Relaxed structures from a DFT study of HfF4 adsorbed on diamond(100)-(2×1), with one H on each dimer atom

They can include metastable forms and reference structures, such as a clean host or a free molecule. Learned potentials proposed many of the starting structures, and made any amorphous part.

A slab (C128F4H32Hf), relaxed in r2SCAN+rVV10 with the first 64 atoms held:
165
Lattice="10.0616 0 0 0 10.0616 0 0 0 29" pbc="T T F"
H 0 0.053 5.001
H 2.515 0.054 5
H 5.031 0.055 5
H 7.546 0.054 5
H 0 2.539 5.028
H 2.516 2.54 5.028
H 5.031 2.541 5.029
H 7.546 2.54 5.028
H 0 5.085 5
H 2.516 5.085 5
H 5.031 5.085 5.001
H 7.546 5.085 5
H 0 7.57 5.028
H 2.517 7.57 5.029
H 5.031 7.57 5.028
H 7.545 7.57 5.029
C 0 0.473 6.012
C 2.515 0.473 6.011
C 5.031 0.474 6.012
C 7.546 0.473 6.011
C 0 2.096 6.029
C 2.515 2.097 6.029
C 5.031 2.097 6.03
C 7.546 2.097 6.029
C 0 5.504 6.012
C 2.515 5.504 6.012
C 5.031 5.504 6.012
C 7.546 5.504 6.012
C 0 7.127 6.03
C 2.516 7.127 6.03
C 5.031 7.127 6.029
C 7.546 7.127 6.03
C 1.258 0.11 6.818
C 3.773 0.11 6.818
C 6.288 0.11 6.818
C 8.804 0.11 6.818
C 1.258 2.446 6.843
C 3.773 2.446 6.844
C 6.289 2.446 6.844
C 8.804 2.446 6.843
C 1.258 5.141 6.818
C 3.773 5.141 6.819
C 6.288 5.141 6.819
C 8.804 5.141 6.818
C 1.258 7.477 6.843
C 3.774 7.477 6.843
C 6.288 7.477 6.843
C 8.804 7.477 6.843
C 1.258 3.808 7.638
C 3.773 3.808 7.638
C 6.289 3.808 7.638
C 8.804 3.808 7.638
C 1.258 8.839 7.638
C 3.773 8.839 7.638
C 6.288 8.839 7.638
C 8.804 8.839 7.638
C 1.258 1.258 7.823
C 3.773 1.258 7.823
C 6.288 1.258 7.823
C 8.804 1.258 7.823
C 1.258 6.289 7.823
C 3.773 6.289 7.824
C 6.288 6.289 7.824
C 8.804 6.289 7.823
C 0 3.809 8.563
C 2.515 3.809 8.563
C 5.031 3.808 8.563
C 7.546 3.809 8.563
C 0 8.839 8.563
C 2.515 8.839 8.563
C 5.031 8.839 8.563
C 7.546 8.839 8.563
C 0 1.26 8.675
C 2.515 1.26 8.675
C 5.03 1.26 8.675
C 7.546 1.26 8.675
C 0 6.292 8.675
C 2.515 6.292 8.675
C 5.031 6.292 8.675
C 7.546 6.292 8.675
C 0 2.556 9.456
C 2.515 2.555 9.456
C 5.031 2.556 9.457
C 7.546 2.555 9.456
C 0 7.586 9.457
C 2.515 7.587 9.457
C 5.031 7.587 9.457
C 7.546 7.586 9.457
C 0 0.008 9.569
C 2.515 0.008 9.569
C 5.031 0.008 9.569
C 7.546 0.008 9.569
C 0 5.039 9.569
C 2.515 5.039 9.569
C 5.031 5.039 9.569
C 7.546 5.039 9.569
C 1.258 2.557 10.308
C 3.773 2.557 10.308
C 6.289 2.558 10.308
C 8.803 2.558 10.307
C 1.258 7.589 10.308
C 3.773 7.589 10.308
C 6.289 7.589 10.309
C 8.804 7.589 10.309
C 1.258 0.008 10.494
C 3.773 0.008 10.494
C 6.288 0.009 10.495
C 8.804 0.008 10.494
C 1.258 5.041 10.494
C 3.773 5.041 10.494
C 6.289 5.04 10.494
C 8.804 5.04 10.494
C 1.256 1.37 11.289
C 3.775 1.371 11.289
C 6.289 1.371 11.289
C 8.803 1.371 11.287
C 1.255 3.708 11.312
C 3.776 3.708 11.312
C 6.289 3.706 11.312
C 8.803 3.706 11.312
C 1.258 6.402 11.29
C 3.773 6.402 11.289
C 6.289 6.401 11.289
C 8.804 6.402 11.29
C 1.258 8.737 11.314
C 3.773 8.737 11.314
C 6.289 8.737 11.314
C 8.804 8.737 11.314
C 2.516 1.718 12.102
C 5.032 1.722 12.104
C 7.546 1.721 12.102
C 10.06 1.718 12.102
C 2.515 3.341 12.111
C 5.033 3.344 12.119
C 7.546 3.343 12.12
C 10.061 3.341 12.119
C 0 6.751 12.104
C 2.515 6.752 12.103
C 5.031 6.752 12.103
C 7.546 6.752 12.103
C 0 8.374 12.121
C 2.515 8.374 12.12
C 5.031 8.375 12.12
C 7.546 8.375 12.12
H 2.515 1.268 13.101
H 5.031 1.286 13.108
H 7.548 1.281 13.105
H 10.058 1.278 13.102
H 2.52 3.798 13.114
H 5.035 3.761 13.13
H 7.545 3.763 13.131
H 10.055 3.767 13.129
H 0.004 6.311 13.106
H 2.511 6.315 13.106
H 5.031 6.31 13.105
H 7.547 6.311 13.105
H 0.001 8.794 13.132
H 2.514 8.792 13.132
H 5.031 8.794 13.132
H 7.547 8.794 13.131
F 1.558 5.065 15.1
F 1.011 1.959 15.205
F 3.969 3.014 15.262
Hf 2.164 3.373 15.7
F 2.103 3.451 17.579

A slab (C128F4H32Hf), relaxed in r2SCAN+rVV10 with the first 64 atoms held:
165
Lattice="10.0616 0 0 0 10.0616 0 0 0 29" pbc="T T F"
H 0 0.053 5.001
H 2.515 0.054 5
H 5.031 0.055 5
H 7.546 0.054 5
H 0 2.539 5.028
H 2.516 2.54 5.028
H 5.031 2.541 5.029
H 7.546 2.54 5.028
H 0 5.085 5
H 2.516 5.085 5
H 5.031 5.085 5.001
H 7.546 5.085 5
H 0 7.57 5.028
H 2.517 7.57 5.029
H 5.031 7.57 5.028
H 7.545 7.57 5.029
C 0 0.473 6.012
C 2.515 0.473 6.011
C 5.031 0.474 6.012
C 7.546 0.473 6.011
C 0 2.096 6.029
C 2.515 2.097 6.029
C 5.031 2.097 6.03
C 7.546 2.097 6.029
C 0 5.504 6.012
C 2.515 5.504 6.012
C 5.031 5.504 6.012
C 7.546 5.504 6.012
C 0 7.127 6.03
C 2.516 7.127 6.03
C 5.031 7.127 6.029
C 7.546 7.127 6.03
C 1.258 0.11 6.818
C 3.773 0.11 6.818
C 6.288 0.11 6.818
C 8.804 0.11 6.818
C 1.258 2.446 6.843
C 3.773 2.446 6.844
C 6.289 2.446 6.844
C 8.804 2.446 6.843
C 1.258 5.141 6.818
C 3.773 5.141 6.819
C 6.288 5.141 6.819
C 8.804 5.141 6.818
C 1.258 7.477 6.843
C 3.774 7.477 6.843
C 6.288 7.477 6.843
C 8.804 7.477 6.843
C 1.258 3.808 7.638
C 3.773 3.808 7.638
C 6.289 3.808 7.638
C 8.804 3.808 7.638
C 1.258 8.839 7.638
C 3.773 8.839 7.638
C 6.288 8.839 7.638
C 8.804 8.839 7.638
C 1.258 1.258 7.823
C 3.773 1.258 7.823
C 6.288 1.258 7.823
C 8.804 1.258 7.823
C 1.258 6.289 7.823
C 3.773 6.289 7.824
C 6.288 6.289 7.824
C 8.804 6.289 7.823
C 0 3.809 8.563
C 2.515 3.809 8.563
C 5.031 3.809 8.563
C 7.547 3.809 8.563
C 0 8.839 8.563
C 2.515 8.839 8.563
C 5.031 8.839 8.563
C 7.546 8.839 8.563
C 0 1.261 8.675
C 2.515 1.261 8.675
C 5.031 1.261 8.675
C 7.546 1.261 8.675
C 0 6.292 8.675
C 2.515 6.292 8.675
C 5.031 6.292 8.675
C 7.546 6.292 8.675
C 0 2.556 9.456
C 2.516 2.556 9.456
C 5.031 2.556 9.456
C 7.546 2.556 9.457
C 0 7.587 9.457
C 2.515 7.587 9.457
C 5.031 7.587 9.457
C 7.546 7.587 9.457
C 0 0.008 9.569
C 2.516 0.008 9.569
C 5.031 0.008 9.569
C 7.546 0.008 9.569
C 0 5.04 9.569
C 2.516 5.04 9.569
C 5.031 5.039 9.569
C 7.546 5.039 9.569
C 1.258 2.56 10.307
C 3.774 2.559 10.307
C 6.288 2.558 10.308
C 8.804 2.559 10.308
C 1.258 7.589 10.308
C 3.773 7.589 10.309
C 6.288 7.589 10.309
C 8.804 7.589 10.308
C 1.258 0.008 10.494
C 3.773 0.009 10.495
C 6.288 0.009 10.494
C 8.804 0.008 10.494
C 1.258 5.041 10.494
C 3.773 5.04 10.494
C 6.289 5.04 10.494
C 8.804 5.04 10.494
C 1.26 1.371 11.288
C 3.774 1.371 11.289
C 6.288 1.371 11.288
C 8.802 1.37 11.288
C 1.259 3.708 11.312
C 3.774 3.707 11.311
C 6.288 3.707 11.313
C 8.803 3.707 11.312
C 1.258 6.402 11.29
C 3.773 6.402 11.29
C 6.288 6.402 11.29
C 8.804 6.402 11.29
C 1.258 8.737 11.314
C 3.773 8.738 11.314
C 6.288 8.738 11.313
C 8.804 8.737 11.313
C 0.001 1.725 12.095
C 2.517 1.724 12.102
C 5.031 1.722 12.103
C 7.545 1.721 12.103
C 0 3.349 12.118
C 2.518 3.348 12.119
C 5.031 3.345 12.119
C 7.546 3.344 12.12
C 0 6.752 12.103
C 2.515 6.752 12.104
C 5.031 6.752 12.103
C 7.546 6.752 12.103
C 0 8.375 12.12
C 2.515 8.376 12.122
C 5.031 8.375 12.12
C 7.546 8.375 12.12
H 10.057 1.247 13.088
H 2.521 1.275 13.102
H 5.032 1.281 13.105
H 7.543 1.284 13.105
H 2.52 3.769 13.126
H 5.029 3.764 13.131
H 7.547 3.758 13.133
H 10.06 3.781 13.124
H 0.002 6.313 13.106
H 2.514 6.311 13.106
H 5.03 6.312 13.105
H 7.546 6.312 13.105
H 0.004 8.792 13.132
H 2.512 8.794 13.133
H 5.03 8.794 13.131
H 7.546 8.795 13.131
F 1.144 0.152 15.091
F 1.466 3.288 15.236
F 8.656 2.019 15.258
Hf 0.417 1.789 15.71
F 0.475 1.695 17.588

A slab (C128F4H32Hf), relaxed in r2SCAN+rVV10 with the first 64 atoms held:
165
Lattice="10.0616 0 0 0 10.0616 0 0 0 29" pbc="T T F"
H 0 0.053 5.001
H 2.515 0.054 5
H 5.031 0.055 5
H 7.546 0.054 5
H 0 2.539 5.028
H 2.516 2.54 5.028
H 5.031 2.541 5.029
H 7.546 2.54 5.028
H 0 5.085 5
H 2.516 5.085 5
H 5.031 5.085 5.001
H 7.546 5.085 5
H 0 7.57 5.028
H 2.517 7.57 5.029
H 5.031 7.57 5.028
H 7.545 7.57 5.029
C 0 0.473 6.012
C 2.515 0.473 6.011
C 5.031 0.474 6.012
C 7.546 0.473 6.011
C 0 2.096 6.029
C 2.515 2.097 6.029
C 5.031 2.097 6.03
C 7.546 2.097 6.029
C 0 5.504 6.012
C 2.515 5.504 6.012
C 5.031 5.504 6.012
C 7.546 5.504 6.012
C 0 7.127 6.03
C 2.516 7.127 6.03
C 5.031 7.127 6.029
C 7.546 7.127 6.03
C 1.258 0.11 6.818
C 3.773 0.11 6.818
C 6.288 0.11 6.818
C 8.804 0.11 6.818
C 1.258 2.446 6.843
C 3.773 2.446 6.844
C 6.289 2.446 6.844
C 8.804 2.446 6.843
C 1.258 5.141 6.818
C 3.773 5.141 6.819
C 6.288 5.141 6.819
C 8.804 5.141 6.818
C 1.258 7.477 6.843
C 3.774 7.477 6.843
C 6.288 7.477 6.843
C 8.804 7.477 6.843
C 1.258 3.808 7.638
C 3.773 3.808 7.638
C 6.289 3.808 7.638
C 8.804 3.808 7.638
C 1.258 8.839 7.638
C 3.773 8.839 7.638
C 6.288 8.839 7.638
C 8.804 8.839 7.638
C 1.258 1.258 7.823
C 3.773 1.258 7.823
C 6.288 1.258 7.823
C 8.804 1.258 7.823
C 1.258 6.289 7.823
C 3.773 6.289 7.824
C 6.288 6.289 7.824
C 8.804 6.289 7.823
C 0 3.808 8.563
C 2.515 3.808 8.563
C 5.031 3.808 8.563
C 7.546 3.809 8.563
C 0 8.839 8.563
C 2.515 8.839 8.563
C 5.031 8.839 8.563
C 7.546 8.839 8.563
C 0 1.26 8.675
C 2.515 1.26 8.675
C 5.031 1.26 8.675
C 7.546 1.26 8.674
C 0 6.292 8.675
C 2.515 6.292 8.675
C 5.031 6.292 8.675
C 7.546 6.292 8.675
C 0.001 2.555 9.456
C 2.515 2.555 9.456
C 5.03 2.555 9.456
C 7.546 2.555 9.456
C 0 7.586 9.457
C 2.515 7.586 9.457
C 5.031 7.586 9.457
C 7.546 7.586 9.457
C 0 0.008 9.569
C 2.515 0.008 9.569
C 5.031 0.008 9.569
C 7.546 0.008 9.568
C 0.001 5.039 9.568
C 2.515 5.039 9.569
C 5.03 5.039 9.569
C 7.546 5.039 9.568
C 1.258 2.557 10.308
C 3.773 2.557 10.308
C 6.289 2.557 10.307
C 8.804 2.557 10.307
C 1.258 7.588 10.308
C 3.773 7.588 10.308
C 6.289 7.589 10.308
C 8.804 7.589 10.308
C 1.258 0.008 10.494
C 3.773 0.008 10.494
C 6.289 0.008 10.494
C 8.804 0.008 10.494
C 1.258 5.039 10.494
C 3.773 5.039 10.494
C 6.289 5.04 10.494
C 8.804 5.04 10.493
C 1.258 1.37 11.289
C 3.773 1.37 11.289
C 6.288 1.37 11.288
C 8.805 1.37 11.288
C 1.258 3.706 11.312
C 3.773 3.706 11.312
C 6.286 3.708 11.312
C 8.807 3.707 11.312
C 1.258 6.401 11.289
C 3.773 6.401 11.289
C 6.288 6.402 11.29
C 8.805 6.402 11.289
C 1.258 8.736 11.313
C 3.773 8.736 11.314
C 6.288 8.737 11.314
C 8.804 8.737 11.313
C 0 1.72 12.102
C 2.515 1.72 12.103
C 5.031 1.72 12.102
C 7.546 1.717 12.102
C 0.002 3.342 12.119
C 2.515 3.343 12.12
C 5.03 3.342 12.12
C 7.547 3.338 12.107
C 0.001 6.751 12.104
C 2.515 6.751 12.103
C 5.03 6.751 12.104
C 7.546 6.752 12.101
C 0 8.373 12.12
C 2.515 8.373 12.12
C 5.031 8.374 12.12
C 7.546 8.375 12.12
H 2.515 1.279 13.104
H 5.033 1.278 13.104
H 7.546 1.281 13.104
H 10.06 1.278 13.104
H 0.006 3.767 13.127
H 2.515 3.764 13.13
H 5.026 3.767 13.127
H 7.546 3.78 13.12
H 0 6.309 13.104
H 2.515 6.31 13.105
H 5.032 6.31 13.105
H 7.546 6.315 13.106
H 0 8.792 13.131
H 2.515 8.792 13.131
H 5.031 8.793 13.131
H 7.546 8.793 13.131
F 5.992 4.922 15.093
F 9.129 4.945 15.091
F 7.583 2.213 15.398
Hf 7.567 4.077 15.715
F 7.567 4.286 17.586

A slab (C128F4H32Hf), relaxed in r2SCAN+rVV10 with the first 64 atoms held:
165
Lattice="10.0616 0 0 0 10.0616 0 0 0 29" pbc="T T F"
H 0 0.053 5.001
H 2.515 0.054 5
H 5.031 0.055 5
H 7.546 0.054 5
H 0 2.539 5.028
H 2.516 2.54 5.028
H 5.031 2.541 5.029
H 7.546 2.54 5.028
H 0 5.085 5
H 2.516 5.085 5
H 5.031 5.085 5.001
H 7.546 5.085 5
H 0 7.57 5.028
H 2.517 7.57 5.029
H 5.031 7.57 5.028
H 7.545 7.57 5.029
C 0 0.473 6.012
C 2.515 0.473 6.011
C 5.031 0.474 6.012
C 7.546 0.473 6.011
C 0 2.096 6.029
C 2.515 2.097 6.029
C 5.031 2.097 6.03
C 7.546 2.097 6.029
C 0 5.504 6.012
C 2.515 5.504 6.012
C 5.031 5.504 6.012
C 7.546 5.504 6.012
C 0 7.127 6.03
C 2.516 7.127 6.03
C 5.031 7.127 6.029
C 7.546 7.127 6.03
C 1.258 0.11 6.818
C 3.773 0.11 6.818
C 6.288 0.11 6.818
C 8.804 0.11 6.818
C 1.258 2.446 6.843
C 3.773 2.446 6.844
C 6.289 2.446 6.844
C 8.804 2.446 6.843
C 1.258 5.141 6.818
C 3.773 5.141 6.819
C 6.288 5.141 6.819
C 8.804 5.141 6.818
C 1.258 7.477 6.843
C 3.774 7.477 6.843
C 6.288 7.477 6.843
C 8.804 7.477 6.843
C 1.258 3.808 7.638
C 3.773 3.808 7.638
C 6.289 3.808 7.638
C 8.804 3.808 7.638
C 1.258 8.839 7.638
C 3.773 8.839 7.638
C 6.288 8.839 7.638
C 8.804 8.839 7.638
C 1.258 1.258 7.823
C 3.773 1.258 7.823
C 6.288 1.258 7.823
C 8.804 1.258 7.823
C 1.258 6.289 7.823
C 3.773 6.289 7.824
C 6.288 6.289 7.824
C 8.804 6.289 7.823
C 0 3.809 8.563
C 2.515 3.809 8.563
C 5.031 3.808 8.563
C 7.546 3.809 8.563
C 0 8.839 8.563
C 2.515 8.839 8.563
C 5.031 8.839 8.563
C 7.546 8.839 8.563
C 0 1.26 8.674
C 2.515 1.261 8.675
C 5.031 1.26 8.675
C 7.546 1.26 8.675
C 0 6.292 8.675
C 2.515 6.292 8.675
C 5.031 6.292 8.675
C 7.546 6.292 8.675
C 0 2.555 9.456
C 2.516 2.556 9.456
C 5.031 2.555 9.456
C 7.546 2.556 9.456
C 0 7.587 9.457
C 2.515 7.587 9.457
C 5.031 7.587 9.457
C 7.546 7.587 9.457
C 0 0.008 9.568
C 2.515 0.008 9.569
C 5.031 0.008 9.569
C 7.546 0.008 9.569
C 0 5.039 9.568
C 2.516 5.039 9.569
C 5.031 5.039 9.569
C 7.546 5.039 9.569
C 1.258 2.557 10.307
C 3.773 2.558 10.308
C 6.288 2.558 10.308
C 8.804 2.557 10.307
C 1.258 7.589 10.308
C 3.773 7.589 10.309
C 6.288 7.589 10.308
C 8.804 7.589 10.308
C 1.258 0.008 10.494
C 3.773 0.008 10.494
C 6.288 0.008 10.494
C 8.804 0.008 10.494
C 1.258 5.041 10.494
C 3.773 5.04 10.495
C 6.288 5.04 10.494
C 8.804 5.041 10.494
C 1.258 1.371 11.288
C 3.773 1.371 11.289
C 6.288 1.371 11.289
C 8.803 1.371 11.288
C 1.26 3.708 11.312
C 3.773 3.706 11.312
C 6.288 3.706 11.312
C 8.801 3.708 11.312
C 1.258 6.402 11.29
C 3.773 6.402 11.29
C 6.289 6.402 11.29
C 8.803 6.402 11.29
C 1.258 8.738 11.313
C 3.773 8.737 11.314
C 6.288 8.737 11.313
C 8.804 8.738 11.313
C 0 1.718 12.102
C 2.515 1.721 12.103
C 5.031 1.721 12.103
C 7.546 1.721 12.103
C 0 3.339 12.107
C 2.516 3.343 12.12
C 5.031 3.344 12.12
C 7.545 3.343 12.119
C 0 6.753 12.102
C 2.516 6.752 12.104
C 5.031 6.752 12.103
C 7.546 6.752 12.104
C 0 8.376 12.12
C 2.515 8.375 12.12
C 5.031 8.374 12.12
C 7.546 8.375 12.12
H 0 1.283 13.105
H 2.514 1.279 13.105
H 5.031 1.28 13.105
H 7.548 1.279 13.105
H 0.001 3.781 13.12
H 2.52 3.768 13.128
H 5.031 3.765 13.13
H 7.541 3.768 13.127
H 0 6.317 13.107
H 2.515 6.311 13.105
H 5.031 6.311 13.105
H 7.547 6.311 13.105
H 0 8.795 13.131
H 2.515 8.794 13.131
H 5.031 8.793 13.131
H 7.546 8.794 13.131
F 1.542 4.92 15.105
F 8.468 4.955 15.091
F 10.003 2.217 15.401
Hf 10.024 4.081 15.722
F 10.017 4.287 17.593
